Relaxed structures from a DFT study of Ru on Hf's site in HfO2 (P21/c)

They can include metastable forms and reference structures, such as a clean host or a free molecule. Learned potentials proposed many of the starting structures, and made any amorphous part.

A periodic cell (Hf47O96Ru, charge +1, net moment 3 μB), relaxed in HSE06:
144
Lattice="-4.2463 10.3485 -5.2284 4.2463 10.3485 5.2284 11.134 -5.1742 -5.2284" pbc="T T T"
Hf 7.722 7.519 -8.957
O 6.068 6.598 -8.135
O 6.69 9.115 -7.733
O 6.719 4.115 -7.621
O 3.4 6.88 -7.055
O 8.531 1.73 -7.04
O 8.397 6.71 -6.988
Hf 5.138 2.842 -6.756
Hf -0.019 7.973 -6.757
Hf 5.132 7.958 -6.798
Hf 7.338 0.232 -6.307
Hf 2.221 5.395 -6.318
Hf 2.221 10.549 -6.311
Hf 7.337 10.56 -6.316
Ru 7.443 5.301 -6.112
O 9.05 -0.867 -6.031
O 3.941 4.288 -5.996
O 9.006 4.292 -6.006
O 9.024 9.418 -5.997
O -1.207 9.452 -6.009
O 3.927 9.463 -6.018
O 10.911 -3.858 -5.401
O 5.871 6.435 -5.429
O 10.914 1.314 -5.349
O 5.776 1.378 -5.33
O 0.654 6.501 -5.338
O 10.868 6.477 -5.338
O 0.643 11.673 -5.335
O 5.782 11.676 -5.34
O 10.894 11.665 -5.347
O 6.342 3.892 -5.105
O 1.118 9.017 -5.11
O 6.23 8.994 -5.119
O 8.097 6.019 -4.451
O 8.101 0.906 -4.443
O 2.99 6.078 -4.444
O -2.172 11.233 -4.436
O 2.963 11.233 -4.431
O 8.095 11.226 -4.429
Hf 4.669 10.135 -4.151
Hf 9.796 -0.213 -4.141
Hf 9.873 4.939 -4.085
Hf 4.67 4.961 -4.137
Hf -0.459 10.14 -4.143
Hf 9.805 10.142 -4.139
Hf 9.801 15.366 -4.133
Hf 12.042 2.349 -3.696
Hf 6.923 2.366 -3.676
Hf 1.785 7.555 -3.705
Hf 6.888 7.58 -3.7
Hf 12.032 7.553 -3.699
Hf 1.774 12.715 -3.696
Hf 6.926 12.729 -3.693
Hf 12.051 12.729 -3.706
O 8.566 -1.647 -3.398
O 3.488 3.484 -3.397
O 8.629 3.486 -3.397
O -1.631 8.649 -3.387
O 8.616 8.625 -3.418
O 3.487 8.651 -3.396
O 3.48 13.825 -3.4
O 8.668 13.824 -3.401
O -1.683 13.772 -3.34
O 5.332 6.445 -2.763
O 5.339 1.255 -2.723
O 10.457 1.269 -2.731
O 0.193 6.444 -2.727
O 10.455 6.429 -2.726
O 0.187 11.599 -2.715
O 5.349 11.61 -2.733
O 10.476 11.656 -2.729
O 5.325 16.78 -2.725
O 5.789 -1.258 -2.496
O 0.677 3.927 -2.508
O 5.803 3.92 -2.497
O 10.952 3.917 -2.494
O 0.688 9.087 -2.495
O 5.817 9.086 -2.506
O 10.917 9.115 -2.502
O 0.646 14.239 -2.477
O 5.816 14.269 -2.499
O 7.656 6.862 -1.85
O 2.531 1.691 -1.837
O 7.66 1.703 -1.816
O 12.78 1.69 -1.817
O 2.525 6.861 -1.822
O 12.765 6.898 -1.82
O 2.521 12.048 -1.818
O 7.672 12.073 -1.817
O 2.518 17.219 -1.826
Hf -0.861 7.93 -1.551
Hf -0.897 2.809 -1.541
Hf 4.238 2.79 -1.523
Hf 9.369 2.799 -1.513
Hf 4.232 7.973 -1.522
Hf 9.354 7.984 -1.523
Hf -0.912 13.127 -1.503
Hf 4.238 13.154 -1.531
Hf 1.341 0.211 -1.099
Hf 1.346 5.371 -1.083
Hf 6.464 5.387 -1.084
Hf 11.593 5.398 -1.073
Hf 1.339 10.562 -1.092
Hf 6.467 10.579 -1.094
Hf 1.328 15.735 -1.095
O 3.03 4.251 -0.759
O 8.173 4.287 -0.787
O 13.302 4.306 -0.797
O 3.034 9.454 -0.788
O 8.17 9.47 -0.798
O 3.042 14.639 -0.79
O 4.882 6.49 -0.123
O 10.002 6.519 -0.116
O 4.887 11.678 -0.125
O 0.221 3.823 0.109
O 5.36 3.838 0.129
O 10.498 3.846 0.119
O 0.196 9 0.106
O 5.359 9.017 0.112
O 10.485 9.042 0.114
O 0.224 14.174 0.108
O 5.367 14.195 0.111
O 0.229 19.363 0.15
O 2.078 6.026 0.808
O 7.211 6.064 0.784
O 12.307 6.062 0.787
O 2.06 11.219 0.798
O 7.21 11.242 0.781
O 2.079 16.42 0.791
Hf 3.776 4.921 1.112
Hf 8.921 4.962 1.089
Hf 3.791 10.13 1.087
Hf 8.912 10.14 1.092
Hf 3.796 15.308 1.076
Hf 6.012 7.539 1.524
Hf 11.135 7.563 1.531
Hf 6.021 12.721 1.519
O 2.604 8.634 1.821
O 7.72 8.653 1.823
O 2.602 13.823 1.809
O 4.449 6.412 2.495
O 4.452 11.61 2.475
O 4.914 9.085 2.738
Hf 3.346 7.982 3.717

A periodic cell (Hf47O96Ru, net moment 2 μB), relaxed in HSE06:
144
Lattice="-4.2463 10.3485 -5.2284 4.2463 10.3485 5.2284 11.134 -5.1742 -5.2284" pbc="T T T"
Hf 7.738 7.505 -8.926
O 6.089 6.552 -8.09
O 6.713 4.003 -7.705
O 6.685 9.11 -7.727
O 8.534 1.705 -7.052
O 8.434 6.785 -6.998
O 3.394 6.883 -7.048
Hf 5.155 2.853 -6.764
Hf 5.137 7.948 -6.78
Hf -0.017 7.973 -6.757
Hf 7.339 0.226 -6.311
Hf 2.22 5.393 -6.314
Hf 2.223 10.553 -6.311
Hf 7.335 10.563 -6.315
Ru 7.431 5.33 -6.123
O 9.05 -0.879 -6.024
O 3.936 4.291 -6.005
O 9.034 4.27 -6.008
O 9.035 9.445 -6.006
O -1.199 9.46 -6.019
O 3.928 9.461 -6.018
O 10.91 -3.859 -5.384
O 5.821 6.467 -5.379
O 10.908 1.321 -5.346
O 5.777 1.366 -5.336
O 0.649 6.503 -5.34
O 10.89 6.485 -5.338
O 0.645 11.677 -5.339
O 5.775 11.678 -5.341
O 10.889 11.675 -5.343
O 6.322 3.875 -5.111
O 1.119 9.016 -5.11
O 6.239 9.008 -5.116
O 8.1 0.899 -4.441
O 2.979 6.068 -4.437
O 8.11 6.057 -4.445
O -2.167 11.226 -4.438
O 2.961 11.233 -4.43
O 8.091 11.23 -4.431
Hf 4.688 4.968 -4.151
Hf 9.799 -0.22 -4.137
Hf 9.847 4.944 -4.117
Hf -0.457 10.134 -4.141
Hf 4.67 10.134 -4.148
Hf 9.803 10.141 -4.137
Hf 9.813 15.341 -4.125
Hf 6.918 2.371 -3.69
Hf 12.036 2.358 -3.698
Hf 1.779 7.548 -3.7
Hf 12.031 7.549 -3.699
Hf 6.891 7.568 -3.709
Hf 1.768 12.719 -3.694
Hf 6.919 12.726 -3.691
Hf 12.028 12.747 -3.696
O 8.578 -1.664 -3.399
O 3.493 3.48 -3.405
O 8.623 3.484 -3.395
O -1.625 8.635 -3.405
O 3.486 8.646 -3.399
O 8.614 8.638 -3.411
O -1.672 13.782 -3.361
O 3.479 13.824 -3.402
O 8.633 13.831 -3.404
O 5.338 1.258 -2.727
O 10.456 1.266 -2.73
O 0.2 6.434 -2.728
O 5.33 6.443 -2.745
O 10.457 6.429 -2.729
O 0.192 11.597 -2.72
O 5.34 11.61 -2.731
O 10.464 11.63 -2.728
O 5.324 16.78 -2.727
O 5.792 -1.255 -2.496
O 0.678 3.921 -2.5
O 5.806 3.923 -2.499
O 10.946 3.917 -2.496
O 0.686 9.087 -2.494
O 5.812 9.092 -2.504
O 10.925 9.102 -2.498
O 0.651 14.244 -2.482
O 5.808 14.27 -2.496
O 2.531 1.699 -1.833
O 7.657 1.704 -1.817
O 12.776 1.699 -1.818
O 2.523 6.868 -1.815
O 7.653 6.868 -1.842
O 12.771 6.888 -1.82
O 2.522 12.049 -1.819
O 7.67 12.068 -1.82
O 2.517 17.221 -1.825
Hf -0.892 2.805 -1.53
Hf 4.238 2.797 -1.528
Hf 9.366 2.803 -1.518
Hf -0.886 7.953 -1.54
Hf 4.235 7.975 -1.523
Hf 9.357 7.98 -1.526
Hf -0.936 13.118 -1.506
Hf 4.235 13.154 -1.528
Hf 1.341 0.213 -1.098
Hf 1.338 5.377 -1.081
Hf 6.462 5.391 -1.086
Hf 11.595 5.394 -1.075
Hf 1.338 10.562 -1.091
Hf 6.473 10.581 -1.096
Hf 1.323 15.734 -1.087
O 3.036 4.266 -0.769
O 8.17 4.288 -0.787
O 13.301 4.298 -0.795
O 3.043 9.461 -0.792
O 8.173 9.469 -0.796
O 3.039 14.639 -0.791
O 4.884 6.495 -0.116
O 10.006 6.513 -0.117
O 4.892 11.68 -0.123
O 0.225 3.826 0.118
O 5.361 3.841 0.125
O 10.492 3.845 0.118
O 0.222 9.007 0.113
O 5.364 9.016 0.11
O 10.487 9.033 0.116
O 0.223 14.179 0.116
O 5.362 14.197 0.115
O 0.238 19.366 0.115
O 2.077 6.033 0.808
O 7.211 6.063 0.786
O 12.315 6.058 0.79
O 2.075 11.225 0.796
O 7.21 11.237 0.787
O 2.073 16.413 0.792
Hf 3.778 4.927 1.11
Hf 8.92 4.961 1.088
Hf 3.796 10.132 1.084
Hf 8.917 10.139 1.089
Hf 3.785 15.313 1.082
Hf 6.014 7.541 1.525
Hf 11.144 7.555 1.531
Hf 6.026 12.726 1.522
O 2.607 8.637 1.817
O 7.725 8.648 1.82
O 2.604 13.82 1.817
O 4.447 6.417 2.498
O 4.456 11.608 2.482
O 4.92 9.088 2.727
Hf 3.349 7.983 3.709

A periodic cell (Hf47O96Ru, charge -1, net moment 1 μB), relaxed in HSE06:
144
Lattice="-4.2463 10.3485 -5.2284 4.2463 10.3485 5.2284 11.134 -5.1742 -5.2284" pbc="T T T"
Hf 7.76 7.492 -8.895
O 6.082 6.548 -8.083
O 6.685 3.964 -7.743
O 6.683 9.113 -7.724
O 8.528 1.707 -7.05
O 8.489 6.836 -7.035
O 3.385 6.888 -7.043
Hf 5.153 2.853 -6.763
Hf 5.147 7.935 -6.766
Hf -0.019 7.972 -6.757
Hf 7.34 0.224 -6.314
Hf 2.216 5.393 -6.311
Hf 2.226 10.552 -6.31
Hf 7.336 10.566 -6.316
Ru 7.39 5.306 -6.119
O 9.051 -0.884 -6.022
O 3.92 4.291 -6.012
O 9.091 4.281 -6.015
O -1.195 9.462 -6.026
O 3.931 9.458 -6.016
O 9.049 9.474 -6.015
O 10.911 -3.862 -5.379
O 5.77 1.335 -5.344
O 10.903 1.328 -5.343
O 0.639 6.504 -5.343
O 5.747 6.488 -5.333
O 10.908 6.496 -5.337
O 0.648 11.678 -5.343
O 5.77 11.679 -5.343
O 10.888 11.685 -5.341
O 6.266 3.824 -5.103
O 1.119 9.013 -5.11
O 6.251 9.016 -5.117
O -2.159 11.222 -4.451
O 8.097 0.894 -4.441
O 2.957 6.051 -4.427
O 8.12 6.086 -4.433
O 2.96 11.228 -4.427
O 8.088 11.236 -4.432
Hf 4.694 4.971 -4.157
Hf 9.801 -0.226 -4.134
Hf 9.82 4.952 -4.146
Hf -0.456 10.131 -4.14
Hf 4.673 10.129 -4.149
Hf 9.801 10.139 -4.138
Hf 9.813 15.336 -4.122
Hf 6.908 2.366 -3.699
Hf 12.032 2.367 -3.7
Hf 1.774 7.542 -3.696
Hf 6.894 7.548 -3.723
Hf 12.029 7.549 -3.702
Hf 1.766 12.721 -3.694
Hf 6.913 12.726 -3.692
Hf 12.019 12.752 -3.692
O 8.576 -1.666 -3.397
O 3.492 3.472 -3.407
O 8.611 3.481 -3.398
O -1.622 8.627 -3.417
O 3.487 8.639 -3.404
O 8.61 8.65 -3.407
O -1.66 13.801 -3.388
O 3.482 13.82 -3.406
O 8.607 13.839 -3.404
O 5.335 1.257 -2.73
O 10.454 1.266 -2.731
O 0.206 6.423 -2.729
O 5.329 6.437 -2.726
O 10.459 6.435 -2.731
O 0.204 11.596 -2.728
O 5.334 11.61 -2.732
O 10.458 11.619 -2.728
O 5.321 16.78 -2.73
O 5.791 -1.254 -2.496
O 0.68 3.915 -2.495
O 5.806 3.923 -2.495
O 10.936 3.919 -2.499
O 0.687 9.087 -2.496
O 5.806 9.096 -2.504
O 10.929 9.098 -2.495
O 0.662 14.252 -2.493
O 5.801 14.271 -2.496
O 2.53 1.702 -1.831
O 7.654 1.702 -1.815
O 12.772 1.71 -1.816
O 2.52 6.876 -1.81
O 7.648 6.875 -1.833
O 12.775 6.883 -1.82
O 2.524 12.051 -1.819
O 7.663 12.064 -1.821
O 2.513 17.221 -1.821
Hf -0.888 2.802 -1.522
Hf 4.237 2.802 -1.531
Hf 9.362 2.805 -1.525
Hf -0.895 7.975 -1.528
Hf 4.237 7.975 -1.526
Hf 9.356 7.978 -1.531
Hf -0.964 13.106 -1.521
Hf 4.232 13.154 -1.528
Hf 1.34 0.214 -1.098
Hf 1.332 5.38 -1.078
Hf 6.459 5.393 -1.087
Hf 11.59 5.394 -1.082
Hf 1.334 10.563 -1.089
Hf 6.472 10.577 -1.099
Hf 1.315 15.728 -1.083
O 3.043 4.28 -0.781
O 8.168 4.291 -0.79
O 13.297 4.297 -0.795
O 3.05 9.469 -0.797
O 8.171 9.466 -0.795
O 3.037 14.64 -0.794
O 4.885 6.5 -0.111
O 10.002 6.507 -0.12
O 4.895 11.681 -0.124
O 0.228 3.829 0.122
O 5.362 3.842 0.121
O 10.487 3.844 0.116
O 0.256 9.013 0.121
O 5.367 9.015 0.111
O 10.486 9.022 0.116
O 0.227 14.189 0.125
O 5.355 14.194 0.116
O 0.241 19.369 0.103
O 2.078 6.042 0.806
O 7.207 6.058 0.791
O 12.31 6.057 0.789
O 2.087 11.233 0.794
O 7.207 11.231 0.79
O 2.068 16.406 0.796
Hf 3.784 4.936 1.106
Hf 8.92 4.961 1.087
Hf 3.798 10.134 1.081
Hf 8.919 10.136 1.086
Hf 3.781 15.314 1.086
Hf 6.014 7.541 1.528
Hf 11.148 7.553 1.532
Hf 6.028 12.728 1.522
O 2.611 8.641 1.817
O 7.726 8.642 1.817
O 2.607 13.818 1.822
O 4.443 6.423 2.502
O 4.457 11.607 2.483
O 4.924 9.089 2.723
Hf 3.349 7.986 3.708

A periodic cell (Hf47O96Ru, charge +1, net moment 3 μB), relaxed in DD-r2SCAN (22% exact exchange):
144
Lattice="-4.2408 10.328 -5.2028 4.2408 10.328 5.2028 11.0645 -5.164 -5.2028" pbc="T T T"
Hf 7.661 7.508 -8.911
O 6.021 6.571 -8.075
O 6.642 9.097 -7.699
O 6.676 4.098 -7.597
O 8.454 1.75 -6.987
O 3.351 6.887 -7.002
O 8.336 6.718 -6.942
Hf 5.088 7.942 -6.76
Hf 5.094 2.832 -6.723
Hf -0.036 7.956 -6.723
Hf 7.284 0.229 -6.277
Hf 2.19 5.383 -6.288
Hf 2.191 10.528 -6.28
Hf 7.282 10.537 -6.285
Ru 7.39 5.295 -6.089
O 9.004 -0.844 -6.02
O 3.919 4.3 -5.985
O 8.958 4.304 -5.993
O 8.976 9.419 -5.984
O -1.203 9.455 -5.997
O 3.905 9.467 -6.006
O 10.835 -3.846 -5.366
O 5.818 6.427 -5.393
O 10.839 1.317 -5.318
O 5.726 1.377 -5.298
O 0.63 6.492 -5.307
O 10.796 6.47 -5.307
O 10.818 11.646 -5.315
O 0.62 11.655 -5.305
O 5.733 11.657 -5.309
O 6.303 3.883 -5.089
O 1.105 9 -5.09
O 6.191 8.978 -5.098
O 8.036 0.886 -4.404
O 2.949 6.048 -4.405
O 8.035 5.996 -4.421
O -2.184 11.196 -4.401
O 2.923 11.194 -4.392
O 8.029 11.185 -4.389
Hf 9.74 -0.208 -4.12
Hf 9.816 4.934 -4.065
Hf 4.639 4.956 -4.118
Hf -0.466 10.125 -4.123
Hf 4.637 10.121 -4.128
Hf 9.747 10.126 -4.117
Hf 9.745 15.337 -4.112
Hf 6.877 2.366 -3.659
Hf 11.971 2.35 -3.679
Hf 1.764 7.545 -3.687
Hf 11.961 7.543 -3.681
Hf 6.844 7.57 -3.683
Hf 1.754 12.696 -3.678
Hf 6.88 12.709 -3.675
Hf 11.977 12.711 -3.686
O 8.532 -1.664 -3.399
O 3.476 3.458 -3.4
O 8.589 3.464 -3.397
O -1.62 8.617 -3.387
O 3.474 8.616 -3.397
O 8.579 8.59 -3.418
O 3.467 13.781 -3.4
O 8.63 13.778 -3.402
O -1.671 13.733 -3.339
O 5.3 1.253 -2.705
O 10.392 1.264 -2.713
O 0.179 6.43 -2.709
O 5.293 6.432 -2.744
O 10.391 6.415 -2.707
O 0.174 11.576 -2.697
O 5.309 11.587 -2.714
O 10.411 11.628 -2.71
O 5.286 16.746 -2.707
O 5.762 -1.251 -2.489
O 0.674 3.922 -2.5
O 5.775 3.916 -2.492
O 10.899 3.912 -2.486
O 0.683 9.073 -2.487
O 5.788 9.072 -2.499
O 10.865 9.098 -2.494
O 0.643 14.216 -2.47
O 5.788 14.244 -2.492
O 2.5 1.708 -1.812
O 7.604 1.72 -1.791
O 12.7 1.707 -1.791
O 2.494 6.868 -1.796
O 7.603 6.865 -1.827
O 12.684 6.905 -1.793
O 2.491 12.046 -1.791
O 7.616 12.068 -1.792
O 2.487 17.206 -1.8
Hf -0.894 2.801 -1.532
Hf 4.215 2.783 -1.516
Hf 9.322 2.792 -1.505
Hf -0.861 7.914 -1.542
Hf 4.209 7.956 -1.514
Hf 9.308 7.966 -1.515
Hf -0.909 13.1 -1.497
Hf 4.215 13.127 -1.522
Hf 1.33 0.21 -1.094
Hf 1.334 5.359 -1.078
Hf 6.428 5.375 -1.079
Hf 11.535 5.385 -1.067
Hf 1.329 10.541 -1.087
Hf 6.431 10.555 -1.089
Hf 1.317 15.703 -1.088
O 3.028 4.264 -0.773
O 8.145 4.298 -0.799
O 13.25 4.317 -0.81
O 3.032 9.457 -0.801
O 8.143 9.471 -0.812
O 3.038 14.632 -0.803
O 4.852 6.48 -0.116
O 9.95 6.509 -0.11
O 4.857 11.659 -0.118
O 0.228 3.816 0.104
O 5.343 3.831 0.122
O 10.454 3.838 0.113
O 0.202 8.984 0.101
O 5.342 8.999 0.106
O 10.442 9.023 0.109
O 0.231 14.147 0.103
O 5.348 14.168 0.105
O 0.237 19.326 0.141
O 2.057 5.998 0.82
O 7.166 6.036 0.796
O 12.239 6.031 0.802
O 2.039 11.178 0.812
O 7.165 11.201 0.794
O 2.058 16.372 0.806
Hf 3.764 4.918 1.105
Hf 8.883 4.958 1.084
Hf 3.778 10.115 1.082
Hf 8.875 10.124 1.086
Hf 3.782 15.283 1.072
Hf 5.987 7.53 1.516
Hf 11.085 7.551 1.523
Hf 5.996 12.701 1.511
O 2.611 8.599 1.795
O 7.703 8.618 1.797
O 2.609 13.777 1.783
O 4.428 6.401 2.489
O 4.432 11.587 2.47
O 4.905 9.071 2.718
Hf 3.344 7.964 3.698

A periodic cell (Hf47O96Ru, net moment 2 μB), relaxed in DD-r2SCAN (22% exact exchange):
144
Lattice="-4.2408 10.328 -5.2028 4.2408 10.328 5.2028 11.0645 -5.164 -5.2028" pbc="T T T"
Hf 7.676 7.493 -8.88
O 6.034 6.533 -8.04
O 6.665 3.993 -7.676
O 6.636 9.095 -7.695
O 8.458 1.723 -7
O 3.344 6.891 -6.996
O 8.364 6.8 -6.95
Hf 5.11 2.841 -6.731
Hf 5.093 7.932 -6.746
Hf -0.035 7.955 -6.724
Hf 7.285 0.223 -6.281
Hf 2.19 5.381 -6.284
Hf 2.193 10.531 -6.281
Hf 7.28 10.541 -6.285
Ru 7.376 5.315 -6.093
O 9.004 -0.856 -6.013
O 3.913 4.303 -5.995
O 8.974 4.278 -5.995
O 8.988 9.45 -5.995
O -1.196 9.462 -6.008
O 3.906 9.464 -6.006
O 10.835 -3.848 -5.352
O 5.778 6.455 -5.352
O 10.833 1.323 -5.316
O 5.726 1.362 -5.306
O 0.624 6.493 -5.309
O 10.816 6.475 -5.308
O 0.62 11.657 -5.309
O 5.725 11.658 -5.311
O 10.815 11.656 -5.313
O 6.278 3.859 -5.092
O 1.106 8.997 -5.09
O 6.2 8.989 -5.096
O 8.035 0.88 -4.404
O 2.939 6.038 -4.4
O 8.055 6.039 -4.409
O -2.18 11.187 -4.403
O 2.92 11.192 -4.39
O 8.025 11.19 -4.393
Hf 9.743 -0.215 -4.118
Hf 9.788 4.941 -4.095
Hf 4.654 4.96 -4.131
Hf -0.464 10.119 -4.122
Hf 4.638 10.119 -4.127
Hf 9.746 10.126 -4.116
Hf 9.756 15.313 -4.105
Hf 6.872 2.369 -3.672
Hf 11.965 2.359 -3.681
Hf 1.759 7.537 -3.683
Hf 11.96 7.539 -3.682
Hf 6.85 7.557 -3.692
Hf 1.747 12.699 -3.676
Hf 6.874 12.705 -3.674
Hf 11.957 12.727 -3.679
O 8.54 -1.678 -3.4
O 3.481 3.455 -3.407
O 8.583 3.462 -3.396
O -1.614 8.602 -3.406
O 3.474 8.611 -3.401
O 8.576 8.607 -3.409
O -1.66 13.742 -3.362
O 3.467 13.778 -3.403
O 8.596 13.784 -3.406
O 5.299 1.254 -2.709
O 10.39 1.263 -2.713
O 0.185 6.42 -2.71
O 5.292 6.429 -2.729
O 10.393 6.416 -2.71
O 0.178 11.574 -2.702
O 5.299 11.587 -2.713
O 10.4 11.604 -2.71
O 5.285 16.745 -2.709
O 5.764 -1.25 -2.489
O 0.675 3.916 -2.494
O 5.777 3.918 -2.492
O 10.892 3.913 -2.489
O 0.681 9.072 -2.487
O 5.783 9.078 -2.497
O 10.873 9.086 -2.49
O 0.649 14.221 -2.476
O 5.779 14.245 -2.49
O 2.5 1.716 -1.808
O 7.601 1.721 -1.791
O 12.695 1.717 -1.793
O 2.493 6.874 -1.791
O 7.599 6.874 -1.816
O 12.691 6.895 -1.794
O 2.491 12.047 -1.792
O 7.613 12.063 -1.795
O 2.486 17.207 -1.798
Hf -0.889 2.796 -1.523
Hf 4.215 2.79 -1.52
Hf 9.318 2.796 -1.511
Hf -0.883 7.933 -1.533
Hf 4.213 7.957 -1.517
Hf 9.31 7.963 -1.518
Hf -0.937 13.091 -1.499
Hf 4.212 13.126 -1.521
Hf 1.329 0.211 -1.094
Hf 1.327 5.363 -1.076
Hf 6.426 5.378 -1.082
Hf 11.535 5.381 -1.07
Hf 1.327 10.54 -1.087
Hf 6.436 10.556 -1.091
Hf 1.311 15.701 -1.082
O 3.034 4.278 -0.784
O 8.142 4.301 -0.801
O 13.248 4.309 -0.809
O 3.04 9.463 -0.806
O 8.145 9.47 -0.809
O 3.036 14.631 -0.805
O 4.854 6.485 -0.112
O 9.952 6.503 -0.111
O 4.862 11.66 -0.118
O 0.232 3.818 0.112
O 5.343 3.833 0.119
O 10.448 3.837 0.112
O 0.222 8.99 0.105
O 5.346 8.997 0.104
O 10.443 9.013 0.111
O 0.229 14.15 0.11
O 5.343 14.168 0.108
O 0.245 19.327 0.107
O 2.056 6.005 0.82
O 7.164 6.032 0.799
O 12.245 6.027 0.805
O 2.053 11.183 0.809
O 7.164 11.196 0.8
O 2.051 16.362 0.806
Hf 3.766 4.923 1.104
Hf 8.882 4.956 1.083
Hf 3.783 10.116 1.078
Hf 8.879 10.123 1.084
Hf 3.772 15.287 1.077
Hf 5.989 7.53 1.517
Hf 11.093 7.543 1.523
Hf 6 12.705 1.513
O 2.613 8.602 1.79
O 7.707 8.613 1.793
O 2.612 13.773 1.789
O 4.426 6.405 2.491
O 4.435 11.585 2.474
O 4.911 9.074 2.707
Hf 3.346 7.965 3.69

A periodic cell (Hf47O96Ru, charge -1, net moment 1 μB), relaxed in DD-r2SCAN (22% exact exchange):
144
Lattice="-4.2408 10.328 -5.2028 4.2408 10.328 5.2028 11.0645 -5.164 -5.2028" pbc="T T T"
Hf 7.696 7.482 -8.852
O 6.03 6.527 -8.03
O 6.635 3.954 -7.712
O 6.635 9.096 -7.691
O 8.453 1.724 -6.999
O 8.422 6.842 -6.988
O 3.335 6.895 -6.991
Hf 5.108 2.842 -6.73
Hf 5.101 7.919 -6.731
Hf -0.036 7.954 -6.724
Hf 7.285 0.22 -6.285
Hf 2.186 5.38 -6.281
Hf 2.195 10.53 -6.28
Hf 7.282 10.542 -6.286
Ru 7.335 5.3 -6.095
O 9.005 -0.861 -6.011
O 3.896 4.302 -6.002
O 9.044 4.29 -6.001
O -1.192 9.465 -6.015
O 3.908 9.461 -6.004
O 9.003 9.476 -6.004
O 10.836 -3.851 -5.346
O 5.72 1.333 -5.314
O 10.828 1.329 -5.312
O 0.614 6.494 -5.312
O 5.694 6.482 -5.3
O 10.835 6.487 -5.307
O 0.623 11.658 -5.313
O 5.72 11.66 -5.312
O 10.815 11.666 -5.31
O 6.223 3.812 -5.083
O 1.106 8.995 -5.09
O 6.213 8.999 -5.097
O 8.032 0.874 -4.404
O 2.916 6.02 -4.388
O 8.056 6.059 -4.397
O -2.173 11.184 -4.414
O 2.92 11.187 -4.388
O 8.022 11.195 -4.394
Hf 9.744 -0.221 -4.114
Hf 9.762 4.946 -4.126
Hf 4.661 4.964 -4.137
Hf -0.463 10.115 -4.12
Hf 4.64 10.114 -4.128
Hf 9.744 10.123 -4.118
Hf 9.756 15.308 -4.101
Hf 6.862 2.365 -3.682
Hf 11.962 2.366 -3.682
Hf 1.754 7.531 -3.679
Hf 6.848 7.538 -3.704
Hf 11.958 7.538 -3.685
Hf 1.746 12.7 -3.677
Hf 6.867 12.704 -3.676
Hf 11.949 12.731 -3.674
O 8.539 -1.681 -3.399
O 3.479 3.446 -3.409
O 8.572 3.458 -3.398
O -1.61 8.593 -3.418
O 3.475 8.602 -3.405
O 8.572 8.616 -3.407
O -1.646 13.758 -3.39
O 3.47 13.774 -3.407
O 8.57 13.791 -3.407
O 5.295 1.253 -2.712
O 10.389 1.262 -2.713
O 0.192 6.409 -2.711
O 5.289 6.422 -2.707
O 10.395 6.42 -2.713
O 0.191 11.573 -2.71
O 5.294 11.586 -2.714
O 10.394 11.592 -2.71
O 5.282 16.745 -2.712
O 5.763 -1.249 -2.489
O 0.676 3.91 -2.489
O 5.778 3.917 -2.488
O 10.883 3.914 -2.492
O 0.684 9.073 -2.489
O 5.777 9.08 -2.497
O 10.876 9.081 -2.488
O 0.661 14.228 -2.486
O 5.773 14.245 -2.49
O 2.499 1.719 -1.806
O 7.598 1.719 -1.789
O 12.692 1.728 -1.791
O 2.489 6.883 -1.784
O 7.593 6.881 -1.807
O 12.695 6.89 -1.793
O 2.494 12.049 -1.793
O 7.607 12.059 -1.795
O 2.483 17.208 -1.795
Hf -0.885 2.793 -1.515
Hf 4.214 2.795 -1.523
Hf 9.314 2.798 -1.518
Hf -0.893 7.958 -1.521
Hf 4.214 7.957 -1.518
Hf 9.308 7.959 -1.524
Hf -0.957 13.081 -1.514
Hf 4.21 13.126 -1.52
Hf 1.329 0.212 -1.093
Hf 1.321 5.367 -1.074
Hf 6.423 5.379 -1.082
Hf 11.53 5.38 -1.077
Hf 1.324 10.54 -1.084
Hf 6.435 10.553 -1.093
Hf 1.305 15.696 -1.077
O 3.04 4.293 -0.796
O 8.14 4.302 -0.803
O 13.245 4.309 -0.809
O 3.048 9.471 -0.811
O 8.143 9.466 -0.808
O 3.035 14.632 -0.808
O 4.855 6.491 -0.105
O 9.948 6.497 -0.114
O 4.865 11.66 -0.118
O 0.235 3.821 0.116
O 5.343 3.834 0.115
O 10.443 3.836 0.11
O 0.263 8.995 0.115
O 5.348 8.996 0.105
O 10.443 9.002 0.11
O 0.234 14.16 0.119
O 5.337 14.165 0.11
O 0.248 19.33 0.097
O 2.057 6.013 0.818
O 7.161 6.027 0.805
O 12.241 6.026 0.803
O 2.066 11.191 0.808
O 7.161 11.189 0.803
O 2.048 16.355 0.81
Hf 3.771 4.932 1.099
Hf 8.882 4.955 1.082
Hf 3.785 10.118 1.076
Hf 8.882 10.12 1.08
Hf 3.768 15.287 1.081
Hf 5.989 7.53 1.52
Hf 11.097 7.541 1.524
Hf 6.002 12.706 1.514
O 2.619 8.605 1.789
O 7.709 8.606 1.791
O 2.615 13.771 1.794
O 4.423 6.41 2.495
O 4.437 11.583 2.477
O 4.915 9.074 2.704
Hf 3.346 7.967 3.689
